Relaxed structures: In0.125Ga0.875Sb/In0.3125Ga0.6875Sb on GaSb(001)

Each layer is strained to the substrate's lattice, and an alloy is one quasirandom cell.

A superlattice of the two layers (Ga35In13Sb48), relaxed in r2SCAN:
96
Lattice="8.6394 0 0 0 8.6394 0 0 0 37.738" pbc="T T T"
In 0.045 8.607 0.737
Ga 0.055 4.37 0.801
Ga 4.272 4.358 0.819
Ga 4.259 8.599 0.811
Sb 6.487 4.413 2.253
Sb 6.403 8.542 2.311
Sb 2.159 4.346 2.404
Sb 2.221 8.624 2.463
Ga 2.176 2.178 3.932
In 6.477 2.173 3.888
Ga 6.468 6.462 3.903
Ga 2.172 6.468 3.97
Sb 0.081 2.158 5.516
Sb 4.25 2.166 5.532
Sb 4.336 6.468 5.473
Sb 8.625 6.48 5.453
Ga 0.009 4.333 7.004
Ga 4.314 4.33 7.008
Ga 0.01 8.625 7.007
Ga 4.313 8.624 7.013
Sb 6.483 0.001 8.529
Sb 2.171 4.333 8.525
Sb 6.472 4.318 8.512
Sb 2.16 8.626 8.543
Ga 2.173 2.171 10.045
Ga 6.468 2.17 10.045
Ga 2.173 6.469 10.048
Ga 6.467 6.469 10.045
Sb 8.638 2.225 11.542
Sb 0.01 6.414 11.529
Sb 4.323 2.156 11.595
Sb 4.31 6.482 11.583
Ga 0.014 4.328 13.112
Ga 4.313 4.326 13.106
Ga 4.309 8.63 13.121
In 0.015 8.632 13.195
Sb 6.478 4.391 14.604
Sb 2.17 4.31 14.654
Sb 6.358 8.557 14.744
Sb 2.286 0.017 14.795
Ga 2.2 6.439 16.217
Ga 2.218 2.209 16.273
In 6.438 2.201 16.31
Ga 6.429 6.427 16.27
Sb 0.02 6.47 17.684
Sb 0.114 2.159 17.824
Sb 4.284 6.369 17.832
Sb 4.219 2.28 17.973
In 0.049 4.364 19.489
In 0.065 8.586 19.481
In 4.262 8.6 19.494
Ga 4.255 4.373 19.552
Sb 6.401 4.404 21.062
Sb 6.487 8.546 21.13
Sb 2.223 4.345 21.232
Sb 2.16 8.623 21.304
In 6.476 2.174 22.715
Ga 6.465 6.457 22.695
Ga 2.177 2.18 22.771
Ga 2.169 6.465 22.802
Sb 4.356 6.475 24.277
Sb 8.6 6.462 24.26
Sb 0.076 2.167 24.36
Sb 4.255 2.158 24.373
Ga 4.332 4.347 25.834
Ga 8.626 4.347 25.835
Ga 4.331 8.605 25.833
Ga 8.625 8.603 25.833
Sb 2.16 4.406 27.308
Sb 2.169 8.539 27.321
Sb 6.466 0.002 27.393
Sb 6.478 4.318 27.378
In 2.173 2.161 28.936
Ga 6.456 2.172 28.924
Ga 2.178 6.463 28.908
Ga 6.464 6.469 28.916
Sb 0.015 6.479 30.389
Sb 8.536 2.152 30.508
Sb 4.307 6.418 30.459
Sb 4.412 2.239 30.577
Ga 4.323 4.368 32.112
In 0.002 4.357 32.171
In 0.003 8.594 32.184
In 4.323 8.61 32.177
Sb 2.28 4.313 33.778
Sb 6.364 4.437 33.751
Sb 2.168 0.024 33.924
Sb 6.479 8.524 33.9
Ga 2.198 6.443 35.339
Ga 2.213 2.214 35.406
In 6.44 2.208 35.402
Ga 6.429 6.43 35.45
Sb 0.034 6.367 36.838
Sb 0.098 2.286 36.954
Sb 4.269 6.472 36.976
Sb 4.234 2.164 37.091
